Relaxed structures: I4/mmm In(101) on Pnma ThSe2(001)

7 cells of In(101) on 2 of ThSe2(001), with [12-1] along [1-10]; the film is strained by +0.8% and +0.4% in the plane and −0.8% along its normal. The learned potential PET-MAD placed the film on the substrate, for up to three pairs of terminations. DFT then relaxed up to 6 Å on each side of the interface, with the rest of the substrate held and the rest of the film rigid, and the same atoms of each slab alone.

The interface (In35Se40Th20), relaxed in r2SCAN+rVV10:
95
Lattice="4.4324 7.6107 0 -4.4324 7.6107 0 0 0 48" pbc="T T F"
Se -1.105 3.442 6.757
Se -1.105 11.053 6.757
Th 1.108 1.973 7.801
Se -3.32 6.498 7.772
Se 1.112 6.498 7.772
Th 1.108 9.584 7.801
Se -1.106 8.619 9.394
Se 3.326 8.619 9.394
Th -1.102 5.761 9.632
Th 3.33 5.761 9.632
Se 1.113 3.664 10.164
Se 1.113 11.275 10.164
Se -3.326 7.392 11.729
Se 1.106 7.392 11.729
Th -1.108 1.916 12.121
Th -1.108 9.527 12.121
Se -1.108 4.873 12.583
Se -1.108 12.484 12.583
Se 1.108 2.737 13.861
Se 1.108 10.348 13.861
Th 1.108 5.695 14.323
Th 1.108 13.305 14.323
Se -1.108 7.829 14.714
Se 3.324 7.829 14.714
Se -1.108 4.024 16.272
Se -1.108 11.635 16.272
Th -3.324 9.5 16.663
Th 1.108 9.5 16.663
Se -3.324 6.543 17.126
Se 1.108 6.543 17.126
Se -1.108 8.679 18.403
Se 3.324 8.679 18.403
Th -1.108 5.722 18.866
Th 3.324 5.722 18.866
Se 1.108 3.587 19.257
Se 1.108 11.197 19.257
Se -3.324 7.392 20.815
Se 1.108 7.392 20.815
Th -1.108 1.916 21.206
Th -1.108 9.527 21.206
Se -1.108 4.873 21.669
Se -1.108 12.484 21.669
Se 1.108 2.737 22.946
Se 1.108 10.348 22.946
Th 1.108 5.695 23.408
Th 1.108 13.305 23.408
Se -1.113 7.844 23.816
Se 3.327 7.84 23.806
Se -1.117 4.003 25.296
Se -1.105 11.638 25.31
Th -3.316 9.488 25.776
Th 1.093 9.502 25.794
Se -3.336 6.594 26.183
Se 1.108 6.598 26.175
Se 3.319 8.702 27.642
Se -1.109 8.653 27.667
Th -1.12 5.651 27.794
Th 3.315 5.706 27.831
Se 1.123 3.758 28.152
Se 1.066 11.378 28.263
In -0.019 9.452 30.216
In -3.076 6.951 30.391
In 0.891 6.488 30.522
In 3.12 8.704 30.497
In 1.441 2.629 30.664
In -1.351 4.261 30.921
In -0.959 12.602 31.173
In -0.647 7.456 33.055
In -3.103 5.458 33.235
In 0.561 4.434 33.28
In -3.59 8.678 33.268
In 2.246 9.991 33.306
In -0.864 10.565 33.335
In 2.64 6.889 33.387
In -0.513 2.873 35.941
In 2.02 5.048 35.941
In -1.146 6.135 35.941
In 1.387 8.309 35.941
In -1.779 9.397 35.941
In 0.753 11.571 35.941
In 0.12 14.833 35.941
In 1.365 3.224 38.544
In -1.801 4.311 38.544
In 0.731 6.486 38.544
In -2.435 7.573 38.544
In 3.264 8.66 38.544
In 0.098 9.747 38.544
In -0.535 13.009 38.544
In 0.711 1.415 41.237
In 0.078 4.676 41.237
In -3.088 5.763 41.237
In 2.611 6.851 41.237
In -0.555 7.938 41.237
In 1.978 10.113 41.237
In -1.188 11.2 41.237

The strained slab of I4/mmm In(101) alone (In35), relaxed in r2SCAN+rVV10:
35
Lattice="4.4324 7.6107 0 -4.4324 7.6107 0 0 0 24" pbc="T T F"
In 1.282 2.813 6.706
In -1.886 3.9 6.704
In 0.648 6.075 6.704
In -2.516 7.162 6.707
In 3.185 8.247 6.708
In 0.019 9.335 6.708
In -0.62 12.595 6.705
In 0.669 1.18 9.364
In 0.032 4.442 9.361
In -3.135 5.528 9.362
In 2.565 6.614 9.362
In -0.598 7.702 9.364
In 1.937 9.878 9.363
In -1.232 10.964 9.363
In -0.58 2.684 11.988
In 1.953 4.858 11.988
In -1.213 5.945 11.988
In 1.32 8.12 11.988
In -1.846 9.207 11.988
In 0.686 11.382 11.988
In 0.053 14.643 11.988
In 1.298 3.034 14.592
In -1.868 4.122 14.592
In 0.665 6.296 14.592
In -2.502 7.383 14.592
In 3.197 8.471 14.592
In 0.031 9.558 14.592
In -0.602 12.82 14.592
In 0.644 1.225 17.284
In 0.011 4.487 17.284
In -3.155 5.574 17.284
In 2.544 6.661 17.284
In -0.622 7.748 17.284
In 1.911 9.923 17.284
In -1.255 11.01 17.284
